Relaxed point defects in GeIrSe (P21)

Each is one defect in a periodic cell, named by the atoms that it adds and removes. Nearby atoms may have rearranged, and its site needn't be the most stable one. Unless it was free, the lattice is the bulk crystal's, which may come from another functional.

One interstitial Ge atom (Ge25Ir24Se24, charge -4), loosely relaxed in r2SCAN:
73
Lattice="1.075 0 11.4578 8.7131 -6.1298 -5.7213 8.7131 6.1298 -5.7213" pbc="T T T"
Ge 13.885 -0.027 -8.131
Se 10.944 -4.522 -6.093
Se 10.944 1.592 -6.059
Ir 13.308 0.875 -5.932
Ir 10.283 -2.195 -5.466
Ir 10.31 3.939 -5.472
Se 12.617 -1.458 -5.361
Ge 9.223 -0.021 -5.037
Ge 15.438 -0.026 -4.982
Se 12.98 1.544 -3.568
Se 6.694 1.565 -3.55
Se 6.84 -4.547 -3.525
Ge 9.686 3.019 -3.357
Ge 9.781 -3.048 -3.241
Ir 12.02 3.963 -3.243
Ir 12.048 -2.132 -3.07
Ir 5.827 3.932 -3.125
Ir 6 -2.259 -2.906
Ir 8.96 0.825 -2.797
Ir 9.035 -5.241 -2.635
Ir 15.192 0.857 -2.619
Ge 5.156 -0.061 -2.43
Ge 17.46 -0.089 -2.384
Ge 11.172 0.026 -2.322
Se 14.267 -1.501 -2.153
Se 8.074 4.632 -2.248
Se 8.2 -1.455 -2.146
Ge 11.761 2.916 -1.154
Ge 5.515 3.069 -0.783
Ge 11.761 -3.013 -0.725
Ge 5.668 -3.07 -0.639
Se 8.411 -4.517 -0.356
Se 8.456 1.611 -0.403
Se 14.566 1.61 -0.362
Ir 4.566 0.885 -0.269
Ir 16.919 0.889 -0.208
Ir 10.925 0.9 -0.012
Ir 7.552 3.896 0.143
Se 9.929 4.741 0.238
Ir 7.805 -2.168 0.287
Ir 13.921 -2.192 0.257
Se 3.961 -1.441 0.293
Se 16.266 -1.456 0.38
Se 10.154 -1.422 0.43
Ge 0.591 0.012 0.727
Ge 6.799 0.068 0.696
Ge 13.007 -0.001 0.829
Ge 11.605 3.26 1.185
Se 4.273 1.622 2.124
Se 10.43 -4.592 2.172
Ge 7.212 -3.091 2.442
Ge 13.359 -3.091 2.446
Ge 7.289 3.05 2.366
Se 10.306 1.414 2.495
Ge 13.617 3.009 2.559
Ir 9.49 -2.236 2.693
Ir 9.509 3.829 2.882
Ir 6.449 0.88 3.072
Ge 2.601 0.018 3.227
Ir 12.713 0.843 3.182
Ge 8.642 -0.135 3.396
Se 5.511 -1.474 3.471
Se 11.723 -1.513 3.589
Ge 9.17 -3.028 5.055
Ge 9.202 3.03 5.12
Se 5.819 1.612 5.332
Ir 2.046 0.911 5.456
Ir 8.105 0.853 5.537
Ir 5.022 -2.218 5.808
Se 7.441 -1.505 6.153
Ge 4.187 0.041 6.411
Ir 3.937 0.854 8.817
Se 3.114 -1.463 9.351

One interstitial Ge atom (Ge25Ir24Se24, charge +3, atomic moments summing to 0.9 μB), relaxed in r2SCAN:
73
Lattice="1.075 0 11.4578 8.7131 -6.1298 -5.7213 8.7131 6.1298 -5.7213" pbc="T T T"
Ge 13.836 -0.005 -8.188
Se 10.993 -4.457 -6.118
Se 10.895 1.575 -6.113
Ir 13.259 0.895 -5.973
Ir 10.185 3.891 -5.615
Ir 10.272 -2.2 -5.469
Se 12.618 -1.454 -5.374
Ge 9.232 -0.03 -5.003
Ge 15.415 0.006 -4.997
Ge 9.998 5.29 -3.67
Se 6.86 -4.574 -3.612
Se 6.786 1.563 -3.575
Se 12.948 1.584 -3.561
Ge 9.867 2.796 -3.369
Ge 9.749 -3.073 -3.241
Ir 5.886 -2.203 -3.114
Ir 12.039 -2.188 -3.109
Ir 5.852 3.941 -3.125
Ir 12.019 3.953 -3.019
Ge 17.376 -0.01 -2.596
Ir 8.973 0.803 -2.617
Ir 15.141 0.898 -2.619
Ir 8.985 -5.21 -2.491
Ge 5.134 -0.027 -2.452
Ge 11.288 -0.041 -2.413
Se 8.058 -1.51 -2.139
Se 14.214 -1.481 -2.141
Se 7.978 4.604 -2.103
Ge 5.58 -3.054 -0.749
Ge 11.724 -2.995 -0.712
Ge 5.556 3.076 -0.749
Ge 11.738 3.085 -0.675
Se 8.38 1.596 -0.357
Se 14.533 1.623 -0.352
Se 8.393 -4.493 -0.302
Ir 16.845 0.905 -0.308
Ge 0.526 0.035 -0.16
Ir 4.555 0.858 -0.244
Ir 10.719 0.878 -0.238
Ir 7.748 -2.182 0.262
Ir 13.9 -2.176 0.257
Se 3.937 -1.495 0.337
Se 16.23 -1.456 0.341
Ir 7.732 3.931 0.258
Se 10.076 4.681 0.335
Se 10.078 -1.444 0.366
Ge 6.744 0.011 0.743
Ge 12.891 0.015 0.74
Se 4.328 1.625 2.126
Se 10.42 1.579 2.149
Se 10.422 -4.53 2.174
Ge 13.412 3.006 2.437
Ge 7.201 -3.066 2.455
Ge 13.355 -3.065 2.454
Ge 7.18 3.063 2.455
Ir 9.494 -2.176 2.621
Ir 9.466 3.938 2.572
Ir 6.47 0.889 3.118
Ir 12.614 0.872 3.107
Ge 8.749 -0.003 3.27
Se 11.7 4.613 3.452
Se 5.575 -1.473 3.595
Se 11.676 -1.488 3.581
Ge 3.008 0.129 3.56
Ge 9.095 3.056 4.908
Ge 9.145 -2.994 4.974
Se 5.839 1.625 5.377
Ir 2.03 0.912 5.522
Ir 8.164 0.868 5.478
Ir 5.213 -2.187 5.984
Se 7.536 -1.452 6.091
Ge 4.236 0.014 6.498
Ir 3.917 0.883 8.82

One interstitial Ge atom (Ge25Ir24Se24, charge +1, atomic moments summing to 0.9 μB), loosely relaxed in r2SCAN:
73
Lattice="1.075 0 11.4578 8.7131 -6.1298 -5.7213 8.7131 6.1298 -5.7213" pbc="T T T"
Ge 13.818 0.009 -8.179
Se 10.99 -4.46 -6.132
Se 10.896 1.594 -6.142
Ir 13.272 0.906 -5.968
Ir 10.13 3.918 -5.727
Ir 10.283 -2.187 -5.481
Se 12.626 -1.444 -5.376
Ge 9.229 -0.031 -5.033
Ge 15.422 0.02 -4.984
Se 6.84 -4.558 -3.594
Se 6.805 1.585 -3.576
Ge 10.125 2.618 -3.569
Se 12.979 1.592 -3.539
Ge 9.869 4.997 -3.539
Ge 9.761 -3.076 -3.263
Ir 5.882 -2.193 -3.1
Ir 12.045 -2.183 -3.115
Ir 5.814 3.952 -3.122
Ir 12.093 3.938 -2.911
Ir 9.001 0.815 -2.642
Ir 15.166 0.9 -2.615
Ir 9.006 -5.222 -2.542
Ge 17.403 -0.009 -2.541
Ge 5.138 -0.014 -2.449
Ge 11.308 -0.047 -2.392
Se 8.06 -1.503 -2.144
Se 14.224 -1.477 -2.145
Se 7.896 4.649 -2.062
Ge 5.546 3.079 -0.75
Ge 5.551 -3.012 -0.72
Ge 11.725 -3.003 -0.721
Ge 11.751 3.092 -0.641
Se 8.38 1.607 -0.38
Se 14.535 1.624 -0.352
Se 8.399 -4.493 -0.336
Ir 16.86 0.919 -0.284
Ir 4.556 0.867 -0.243
Ir 10.718 0.883 -0.234
Ge 0.534 0.076 0.076
Ir 13.882 -2.174 0.244
Ir 7.747 -2.184 0.256
Ir 7.702 3.932 0.273
Se 10.065 4.686 0.324
Se 3.879 -1.488 0.374
Se 10.075 -1.444 0.356
Se 16.226 -1.447 0.352
Ge 6.735 0.01 0.73
Ge 12.889 0.019 0.73
Se 4.32 1.613 2.129
Se 10.402 1.593 2.148
Se 10.424 -4.533 2.171
Ge 13.348 -3.064 2.44
Ge 13.393 3.027 2.44
Ge 7.211 -3.059 2.458
Ge 7.174 3.065 2.462
Ir 9.502 -2.174 2.616
Ir 9.445 3.942 2.569
Ir 6.468 0.884 3.112
Ir 12.613 0.871 3.082
Ge 8.747 0.001 3.265
Se 11.699 4.628 3.415
Ge 2.903 0.121 3.492
Se 5.625 -1.473 3.603
Se 11.684 -1.479 3.568
Ge 9.071 3.076 4.903
Ge 9.158 -2.995 4.972
Se 5.833 1.625 5.368
Ir 2.03 0.919 5.514
Ir 8.164 0.875 5.474
Ir 5.235 -2.184 5.997
Se 7.552 -1.45 6.101
Ge 4.226 0.015 6.48
Ir 3.923 0.887 8.807

One interstitial Ge atom (Ge25Ir24Se24, charge -1, atomic moments summing to 0.9 μB), loosely relaxed in r2SCAN:
73
Lattice="1.075 0 11.4578 8.7131 -6.1298 -5.7213 8.7131 6.1298 -5.7213" pbc="T T T"
Ge 13.861 0.022 -8.239
Se 10.97 1.609 -6.093
Se 11.031 -4.542 -6.034
Ir 13.295 0.889 -6.011
Ir 10.298 -2.21 -5.475
Se 12.595 -1.437 -5.486
Ir 10.38 3.947 -5.444
Ge 9.327 -0.01 -4.989
Ge 15.421 -0.01 -5.025
Se 6.826 -4.551 -3.613
Se 6.844 1.564 -3.62
Se 13.01 1.559 -3.59
Ge 9.777 -3.106 -3.287
Ge 9.76 3.02 -3.288
Ir 5.854 3.981 -3.264
Ir 5.921 -2.211 -3.152
Ir 12.101 -2.196 -3.123
Ir 12.047 3.886 -3.069
Ir 8.981 -5.28 -2.631
Ir 9.022 0.848 -2.632
Ir 15.201 0.846 -2.638
Ge 5.159 -0.038 -2.545
Ge 11.316 -0.024 -2.451
Ge 17.516 -0.064 -2.417
Se 8.103 -1.52 -2.168
Se 8.036 4.622 -2.229
Se 14.29 -1.493 -2.138
Ge 5.474 3.12 -1.091
Ge 5.584 -3.035 -0.766
Ge 11.727 -3.077 -0.656
Ge 11.724 3.09 -0.677
Se 8.351 -4.553 -0.362
Ir 4.661 0.887 -0.406
Se 8.362 1.59 -0.391
Se 14.584 1.592 -0.375
Ir 16.925 0.872 -0.257
Ir 10.735 0.879 -0.24
Ir 7.478 3.861 0.107
Ir 7.744 -2.22 0.247
Ir 13.929 -2.202 0.224
Se 16.294 -1.461 0.273
Se 10.078 -1.452 0.368
Se 3.998 -1.415 0.385
Se 9.957 4.604 0.42
Ge 0.621 0.015 0.72
Ge 6.758 -0.028 0.716
Ge 12.919 0.009 0.716
Ge 5.392 2.442 1.293
Se 10.425 -4.586 2.208
Se 10.467 1.571 2.175
Ge 7.228 -3.105 2.445
Ge 13.336 -3.1 2.385
Ge 7.427 3.087 2.533
Ge 13.413 3.051 2.471
Ir 9.511 -2.221 2.626
Ir 9.637 3.87 2.819
Ir 6.562 0.86 3.137
Ir 12.648 0.872 3.094
Se 4.07 1.491 3.094
Ge 8.815 -0.035 3.279
Ge 2.383 -0.243 3.417
Se 5.55 -1.523 3.571
Se 11.711 -1.505 3.557
Ge 9.227 -3.073 4.979
Ge 9.309 3.046 5.074
Se 5.925 1.576 5.41
Ir 8.255 0.854 5.49
Ir 1.935 0.832 5.578
Ir 5.214 -2.213 5.977
Se 7.572 -1.487 6.049
Ge 4.153 -0.038 6.465
Ir 3.947 0.845 8.804
Se 3.116 -1.485 9.331

One interstitial Ge atom (Ge25Ir24Se24, charge -3, atomic moments summing to 0.9 μB), loosely relaxed in r2SCAN:
73
Lattice="1.075 0 11.4578 8.7131 -6.1298 -5.7213 8.7131 6.1298 -5.7213" pbc="T T T"
Ge 13.883 -0.031 -8.131
Se 10.946 -4.525 -6.092
Se 10.945 1.586 -6.035
Ir 13.305 0.873 -5.934
Ir 10.283 -2.198 -5.468
Ir 10.32 3.943 -5.462
Se 12.616 -1.46 -5.357
Ge 9.224 -0.026 -5.032
Ge 15.438 -0.03 -4.983
Se 12.985 1.538 -3.568
Se 6.693 1.566 -3.561
Se 6.834 -4.552 -3.535
Ge 9.681 3.013 -3.354
Ge 9.776 -3.057 -3.245
Ir 12.033 3.958 -3.228
Ir 12.04 -2.133 -3.067
Ir 5.827 3.932 -3.132
Ir 5.969 -2.255 -2.939
Ir 8.949 0.817 -2.791
Ir 9.03 -5.245 -2.635
Ir 15.19 0.854 -2.615
Ge 5.152 -0.05 -2.443
Ge 17.464 -0.088 -2.391
Ge 11.164 0.026 -2.315
Se 8.17 -1.465 -2.152
Se 14.264 -1.505 -2.15
Se 8.072 4.63 -2.249
Ge 11.774 2.911 -1.15
Ge 5.514 3.069 -0.784
Ge 11.761 -3.014 -0.725
Ge 5.665 -3.069 -0.647
Se 8.408 -4.522 -0.358
Se 8.461 1.61 -0.406
Se 14.57 1.612 -0.36
Ir 4.568 0.881 -0.271
Ir 16.917 0.888 -0.214
Ir 10.932 0.922 0.004
Ir 7.553 3.892 0.142
Ir 7.809 -2.165 0.279
Ir 13.927 -2.186 0.258
Se 3.962 -1.442 0.301
Se 9.936 4.733 0.253
Se 16.27 -1.456 0.375
Se 10.157 -1.417 0.422
Ge 0.592 0.014 0.729
Ge 6.803 0.072 0.691
Ge 13.013 0.004 0.84
Ge 11.621 3.267 1.18
Se 4.275 1.621 2.124
Se 10.429 -4.59 2.168
Ge 7.216 -3.102 2.439
Ge 13.358 -3.092 2.446
Ge 7.294 3.052 2.364
Se 10.326 1.423 2.488
Ge 13.574 3.001 2.626
Ir 9.492 -2.23 2.674
Ir 9.531 3.831 2.874
Ir 6.45 0.884 3.071
Ge 2.6 0.016 3.232
Ir 12.698 0.829 3.207
Ge 8.64 -0.136 3.384
Se 5.517 -1.474 3.479
Se 11.712 -1.521 3.594
Ge 9.173 -3.031 5.045
Ge 9.209 3.036 5.119
Se 5.828 1.622 5.329
Ir 2.043 0.91 5.46
Ir 8.117 0.857 5.523
Ir 5.034 -2.199 5.792
Se 7.454 -1.499 6.138
Ge 4.19 0.056 6.405
Ir 3.93 0.856 8.816
Se 3.098 -1.456 9.37

One interstitial Ir atom (Ge24Ir25Se24, charge +1), relaxed in r2SCAN:
73
Lattice="1.075 0 11.4578 8.7131 -6.1298 -5.7213 8.7131 6.1298 -5.7213" pbc="T T T"
Ge 13.823 -0.025 -8.196
Se 10.927 -4.542 -6.092
Se 10.912 1.589 -6.091
Ir 13.227 0.872 -5.996
Ir 10.274 -2.211 -5.482
Ir 10.321 3.919 -5.456
Se 12.59 -1.497 -5.394
Ge 15.188 -0.121 -5.043
Ge 9.277 -0.014 -4.982
Ir 17.434 0.15 -4.334
Se 6.797 1.56 -3.559
Se 12.986 1.557 -3.589
Se 6.793 -4.546 -3.531
Ge 9.747 -3.097 -3.285
Ge 9.759 3.036 -3.266
Ir 5.879 -2.205 -3.109
Ir 12.043 -2.207 -3.118
Ir 5.869 3.921 -3.093
Ir 12.067 3.911 -3.113
Ir 9.02 -5.283 -2.658
Ir 15.18 0.846 -2.623
Ir 8.998 0.865 -2.628
Ge 5.125 -0.032 -2.452
Ge 11.285 -0.036 -2.459
Se 8.067 -1.487 -2.162
Se 14.247 -1.539 -2.155
Se 8.089 4.634 -2.186
Ge 17.443 -0.304 -2.059
Ge 11.781 -3.033 -0.767
Ge 5.55 3.046 -0.76
Ge 11.824 2.995 -0.792
Ge 5.565 -3.05 -0.742
Se 8.438 -4.407 -0.446
Se 8.379 1.591 -0.365
Se 14.559 1.578 -0.366
Ir 10.752 0.853 -0.263
Ir 4.556 0.863 -0.248
Ir 16.887 0.863 -0.159
Ir 7.754 -2.158 0.247
Ir 7.725 3.885 0.239
Ir 13.923 -2.207 0.261
Se 3.933 -1.47 0.35
Se 10.096 -1.453 0.351
Se 16.252 -1.499 0.414
Se 10.132 4.516 0.393
Ge 6.723 0.013 0.748
Ge 12.908 -0.011 0.74
Ge 0.607 -0.019 0.757
Se 10.509 -4.442 2.071
Se 4.258 1.551 2.144
Se 10.421 1.535 2.174
Ge 7.223 -3.098 2.447
Ge 7.237 2.988 2.445
Ge 13.374 -3.099 2.468
Ge 13.383 3.034 2.464
Ir 9.495 -2.173 2.616
Ir 9.543 3.815 2.727
Ir 6.448 0.853 3.112
Ir 12.62 0.862 3.108
Ge 2.589 -0.047 3.269
Ge 8.736 -0.023 3.299
Se 5.533 -1.514 3.573
Se 11.68 -1.503 3.578
Se 11.751 4.619 3.599
Ge 9.176 -3.064 4.986
Ge 9.233 3.013 5.074
Ir 2.108 0.907 5.429
Se 5.846 1.58 5.378
Ir 8.177 0.85 5.505
Ir 5.217 -2.219 5.973
Se 7.544 -1.483 6.086
Ge 4.211 -0.018 6.469
Ir 3.918 0.848 8.834

One interstitial Ir atom (Ge24Ir25Se24, charge +3), relaxed in r2SCAN:
73
Lattice="1.075 0 11.4578 8.7131 -6.1298 -5.7213 8.7131 6.1298 -5.7213" pbc="T T T"
Ge 13.822 -0.034 -8.192
Se 10.924 -4.546 -6.089
Se 10.912 1.589 -6.093
Ir 13.229 0.868 -5.993
Ir 10.279 -2.214 -5.475
Ir 10.298 3.918 -5.468
Se 12.591 -1.504 -5.39
Ge 15.155 -0.145 -5.01
Ge 9.277 -0.018 -4.981
Ir 17.411 0.111 -4.358
Se 6.806 1.55 -3.564
Se 12.986 1.561 -3.591
Se 6.803 -4.56 -3.526
Ge 9.737 -3.096 -3.278
Ge 9.765 3.028 -3.267
Ir 5.878 -2.209 -3.106
Ir 12.038 -2.207 -3.117
Ir 5.88 3.911 -3.078
Ir 12.067 3.913 -3.128
Ir 8.998 -5.281 -2.608
Ir 15.179 0.842 -2.616
Ir 9.003 0.864 -2.616
Ge 5.12 -0.035 -2.453
Ge 11.29 -0.032 -2.46
Se 8.062 -1.491 -2.155
Se 14.235 -1.534 -2.145
Ge 17.418 -0.292 -2.054
Se 8.079 4.61 -2.147
Ge 11.786 -3.013 -0.766
Ge 11.852 2.982 -0.814
Ge 5.567 -3.053 -0.743
Ge 5.559 3.042 -0.744
Se 8.529 -4.358 -0.403
Se 8.365 1.58 -0.37
Se 14.568 1.578 -0.361
Ir 10.74 0.876 -0.255
Ir 4.552 0.86 -0.249
Ir 16.895 0.866 -0.153
Ir 7.755 -2.156 0.257
Ir 13.925 -2.21 0.268
Se 3.923 -1.476 0.336
Ir 7.799 3.896 0.265
Se 10.199 4.537 0.322
Se 16.25 -1.502 0.422
Se 10.097 -1.435 0.359
Ge 12.911 -0.014 0.74
Ge 0.605 -0.007 0.771
Ge 6.709 0.011 0.753
Se 10.506 -4.451 2.062
Se 4.249 1.554 2.141
Se 10.421 1.536 2.168
Ge 13.387 3.021 2.447
Ge 7.218 -3.09 2.46
Ge 13.375 -3.104 2.474
Ge 7.195 2.987 2.464
Ir 9.501 -2.177 2.616
Ir 9.525 3.87 2.601
Ir 6.438 0.847 3.116
Ir 12.616 0.862 3.105
Ge 2.603 -0.042 3.253
Ge 8.727 -0.032 3.299
Se 5.531 -1.515 3.572
Se 11.682 -1.508 3.585
Se 11.71 4.603 3.583
Ge 9.183 -3.061 4.991
Ge 9.213 3.027 5.05
Ir 2.101 0.921 5.417
Se 5.847 1.582 5.383
Ir 8.179 0.853 5.493
Ir 5.228 -2.219 5.967
Se 7.552 -1.481 6.091
Ge 4.228 -0.018 6.469
Ir 3.902 0.843 8.832

One interstitial Ir atom (Ge24Ir25Se24, charge -1), relaxed in r2SCAN:
73
Lattice="1.075 0 11.4578 8.7131 -6.1298 -5.7213 8.7131 6.1298 -5.7213" pbc="T T T"
Ge 13.865 -0.005 -8.165
Se 10.94 -4.512 -6.063
Se 10.941 1.617 -6.081
Ir 13.281 0.918 -5.979
Ir 10.181 -2.203 -5.461
Se 12.497 -1.389 -5.518
Ir 10.316 3.948 -5.457
Ge 9.264 0.009 -4.974
Ge 15.392 -0.063 -4.938
Ir 14.304 -2.506 -4.254
Se 6.821 -4.548 -3.575
Se 6.809 1.58 -3.589
Se 12.985 1.583 -3.575
Ge 9.704 -3.058 -3.259
Ge 9.753 3.05 -3.265
Ir 5.885 -2.181 -3.11
Ir 5.905 3.938 -3.107
Ir 12.036 3.922 -3.086
Ir 11.929 -2.165 -3.011
Ir 9 -5.251 -2.608
Ir 8.989 0.884 -2.617
Ir 15.158 0.901 -2.584
Ge 5.125 -0.015 -2.463
Ge 11.262 0.015 -2.438
Ge 17.451 -0.032 -2.443
Se 8.101 4.652 -2.176
Se 8.055 -1.484 -2.138
Se 14.125 -1.378 -2.085
Ge 5.592 3.001 -0.871
Ge 5.599 -3.042 -0.738
Ge 11.738 -3.043 -0.701
Ge 11.766 3.079 -0.72
Se 8.407 1.612 -0.367
Se 8.404 -4.531 -0.346
Ir 4.579 0.856 -0.269
Se 14.57 1.617 -0.322
Ir 10.751 0.887 -0.232
Ir 16.904 0.876 -0.238
Ir 7.896 3.987 0.162
Ir 7.765 -2.189 0.253
Ir 13.898 -2.198 0.287
Se 16.252 -1.462 0.346
Se 3.943 -1.469 0.377
Se 10.104 -1.451 0.363
Se 10.167 4.673 0.37
Ge 0.585 0.022 0.741
Ge 6.746 -0.01 0.736
Ge 12.915 0.015 0.759
Se 10.431 -4.558 2.162
Se 4.229 1.568 2.189
Se 10.48 1.565 2.167
Ge 7.214 -3.083 2.451
Ge 13.365 -3.063 2.469
Ge 7.545 2.821 2.457
Ge 13.39 3.059 2.479
Ir 9.496 -2.199 2.607
Ir 9.593 3.927 2.663
Ir 6.509 0.813 3.125
Ir 12.646 0.882 3.118
Ge 2.55 -0.05 3.302
Ge 8.781 -0.047 3.308
Se 5.518 -1.505 3.587
Se 11.689 -1.489 3.572
Se 11.756 4.665 3.612
Ge 9.172 -3.061 4.968
Ge 9.229 3.086 5.035
Se 5.849 1.612 5.364
Ir 2.039 0.883 5.486
Ir 8.201 0.877 5.485
Ir 5.212 -2.185 5.998
Se 7.547 -1.46 6.078
Ge 4.214 0.027 6.471
Ir 3.92 0.885 8.848

One interstitial Ir atom (Ge24Ir25Se24, charge -3), loosely relaxed in r2SCAN:
73
Lattice="1.075 0 11.4578 8.7131 -6.1298 -5.7213 8.7131 6.1298 -5.7213" pbc="T T T"
Ge 13.805 -0.029 -8.218
Se 10.938 -4.531 -6.072
Se 10.919 1.599 -6.05
Ir 13.243 0.884 -6.011
Ir 10.244 -2.207 -5.481
Ge 15.391 -0.065 -5.513
Se 12.598 -1.469 -5.376
Ir 10.352 3.935 -5.428
Ge 9.273 -0.003 -4.994
Se 6.784 1.58 -3.571
Se 12.983 1.577 -3.557
Se 6.812 -4.552 -3.505
Ir 15.988 -1.047 -3.534
Ge 9.763 -3.086 -3.278
Ge 9.777 3.005 -3.276
Ir 5.892 -2.181 -3.067
Ir 12.004 -2.175 -3.088
Ir 5.828 3.922 -3.143
Ir 12.054 3.93 -3.055
Ir 9.013 0.826 -2.655
Ir 9.059 -5.26 -2.647
Ge 5.135 -0.003 -2.442
Ge 11.294 0.008 -2.438
Se 8.115 4.606 -2.356
Ge 17.629 -0.018 -2.274
Ir 14.969 1.049 -2.345
Se 8.088 -1.514 -2.137
Se 14.118 -1.358 -2.073
Ge 5.486 3.052 -0.817
Ge 11.739 -3.054 -0.731
Ge 5.556 -3.046 -0.721
Ge 11.723 3.115 -0.67
Se 8.416 -4.545 -0.392
Se 8.383 1.539 -0.414
Ir 4.573 0.861 -0.236
Ir 10.76 0.863 -0.218
Ir 16.935 0.896 -0.163
Se 14.557 1.668 -0.155
Ir 7.66 3.808 -0.103
Ir 7.741 -2.234 0.276
Ir 13.882 -2.182 0.285
Se 16.238 -1.457 0.345
Se 3.956 -1.463 0.405
Se 10.09 -1.477 0.373
Se 10.047 4.608 0.414
Ge 0.613 0.003 0.741
Ge 6.731 -0.036 0.718
Ge 12.896 0.021 0.785
Se 10.448 -4.578 2.173
Se 10.455 1.549 2.204
Se 4.291 1.595 2.181
Ge 7.557 2.76 2.178
Ge 7.195 -3.112 2.509
Ge 13.346 -3.074 2.46
Ge 13.381 3.063 2.529
Ir 9.486 -2.215 2.634
Ir 9.683 3.819 2.829
Ir 6.501 0.842 3.08
Ir 12.623 0.866 3.138
Ge 2.613 -0.015 3.306
Ge 8.77 -0.048 3.317
Se 5.513 -1.472 3.635
Se 11.679 -1.494 3.583
Ge 9.178 -3.051 5.01
Ge 9.245 3.058 5.076
Se 5.853 1.634 5.335
Ir 2.028 0.857 5.509
Ir 8.181 0.871 5.501
Ir 5.198 -2.156 6.061
Se 7.535 -1.455 6.108
Ge 4.191 0.032 6.473
Ir 3.929 0.883 8.845
Se 3.113 -1.482 9.367

One interstitial Ir atom (Ge24Ir25Se24, charge +2, atomic moments summing to 0.9 μB), relaxed in r2SCAN:
73
Lattice="1.075 0 11.4578 8.7131 -6.1298 -5.7213 8.7131 6.1298 -5.7213" pbc="T T T"
Ge 13.824 -0.03 -8.193
Se 10.925 -4.544 -6.09
Se 10.914 1.589 -6.091
Ir 13.231 0.871 -5.993
Ir 10.277 -2.212 -5.479
Ir 10.309 3.918 -5.462
Se 12.591 -1.5 -5.393
Ge 15.176 -0.127 -5.025
Ge 9.277 -0.016 -4.982
Ir 17.426 0.128 -4.343
Se 6.801 1.554 -3.562
Se 12.986 1.561 -3.589
Se 6.799 -4.554 -3.529
Ge 9.743 -3.096 -3.282
Ge 9.761 3.033 -3.266
Ir 5.88 -2.207 -3.109
Ir 12.041 -2.205 -3.118
Ir 5.876 3.915 -3.084
Ir 12.066 3.912 -3.12
Ir 9.01 -5.281 -2.633
Ir 15.179 0.844 -2.62
Ir 9 0.865 -2.621
Ge 5.122 -0.034 -2.453
Ge 11.288 -0.033 -2.459
Se 8.065 -1.489 -2.159
Se 8.085 4.624 -2.166
Se 14.24 -1.536 -2.149
Ge 17.424 -0.303 -2.054
Ge 11.783 -3.022 -0.768
Ge 11.838 2.989 -0.803
Ge 5.565 -3.049 -0.743
Ge 5.556 3.045 -0.749
Se 8.482 -4.381 -0.427
Se 8.372 1.585 -0.368
Se 14.564 1.578 -0.363
Ir 10.744 0.865 -0.258
Ir 4.553 0.861 -0.248
Ir 16.89 0.864 -0.155
Ir 7.754 -2.156 0.251
Ir 13.924 -2.209 0.265
Se 3.927 -1.473 0.344
Ir 7.763 3.891 0.254
Se 16.252 -1.502 0.419
Se 10.096 -1.445 0.353
Se 10.166 4.524 0.357
Ge 12.909 -0.013 0.74
Ge 0.605 -0.013 0.764
Ge 6.715 0.012 0.751
Se 10.51 -4.447 2.063
Se 4.253 1.554 2.142
Se 10.423 1.532 2.17
Ge 7.221 -3.094 2.453
Ge 13.376 -3.102 2.472
Ge 7.211 2.986 2.454
Ge 13.386 3.028 2.456
Ir 9.499 -2.176 2.615
Ir 9.53 3.841 2.661
Ir 6.44 0.848 3.114
Ir 12.62 0.861 3.107
Ge 2.597 -0.044 3.26
Ge 8.731 -0.029 3.298
Se 5.532 -1.516 3.572
Se 11.681 -1.506 3.581
Se 11.732 4.611 3.592
Ge 9.18 -3.063 4.988
Ge 9.224 3.02 5.058
Ir 2.102 0.918 5.42
Se 5.846 1.58 5.381
Ir 8.179 0.852 5.498
Ir 5.222 -2.219 5.97
Se 7.548 -1.482 6.087
Ge 4.217 -0.017 6.468
Ir 3.91 0.845 8.833

One interstitial Ir atom (Ge24Ir25Se24, charge -2, atomic moments summing to 0.9 μB), relaxed in r2SCAN:
73
Lattice="1.075 0 11.4578 8.7131 -6.1298 -5.7213 8.7131 6.1298 -5.7213" pbc="T T T"
Ge 13.808 -0.029 -8.218
Se 10.94 -4.528 -6.072
Se 10.927 1.596 -6.052
Ir 13.256 0.883 -6.007
Ir 10.26 -2.203 -5.48
Ge 15.427 -0.044 -5.502
Se 12.613 -1.467 -5.363
Ir 10.348 3.931 -5.437
Ge 9.278 -0.003 -4.99
Se 6.788 1.578 -3.574
Se 12.959 1.583 -3.563
Se 6.812 -4.554 -3.52
Ir 15.958 -1.05 -3.493
Ge 9.756 -3.087 -3.278
Ge 9.774 3.006 -3.279
Ir 5.892 -2.185 -3.074
Ir 11.998 -2.178 -3.087
Ir 5.836 3.924 -3.141
Ir 12.05 3.928 -3.062
Ir 9.052 -5.263 -2.647
Ir 9.007 0.832 -2.647
Ge 5.137 -0.007 -2.445
Ge 11.283 0.003 -2.438
Ir 14.951 1.037 -2.369
Ge 17.652 -0.008 -2.288
Se 8.109 4.603 -2.339
Se 8.084 -1.511 -2.138
Se 14.073 -1.362 -2.032
Ge 5.504 3.052 -0.807
Ge 11.734 -3.06 -0.725
Ge 5.56 -3.043 -0.724
Ge 11.731 3.107 -0.679
Se 8.427 -4.531 -0.396
Se 8.386 1.548 -0.407
Ir 4.569 0.862 -0.237
Ir 10.754 0.865 -0.218
Ir 16.931 0.893 -0.178
Se 14.554 1.664 -0.17
Ir 7.687 3.829 -0.075
Ir 7.744 -2.228 0.273
Ir 13.88 -2.185 0.299
Se 16.238 -1.459 0.346
Se 3.953 -1.464 0.4
Se 10.091 -1.476 0.372
Se 10.064 4.611 0.402
Ge 0.61 0 0.737
Ge 6.729 -0.034 0.719
Ge 12.892 0.019 0.789
Se 10.458 -4.57 2.164
Se 4.287 1.59 2.175
Se 10.453 1.551 2.197
Ge 7.532 2.757 2.209
Ge 7.194 -3.114 2.5
Ge 13.349 -3.078 2.474
Ge 13.385 3.056 2.52
Ir 9.49 -2.216 2.633
Ir 9.672 3.845 2.796
Ir 6.493 0.836 3.088
Ir 12.623 0.866 3.141
Ge 8.769 -0.051 3.317
Ge 2.61 -0.018 3.298
Se 5.512 -1.48 3.629
Se 11.68 -1.496 3.588
Se 11.818 4.635 3.639
Ge 9.182 -3.05 5.009
Ge 9.241 3.065 5.064
Se 5.853 1.628 5.344
Ir 2.03 0.852 5.502
Ir 8.184 0.873 5.498
Ir 5.204 -2.159 6.053
Se 7.541 -1.456 6.107
Ge 4.197 0.029 6.475
Ir 3.931 0.878 8.851
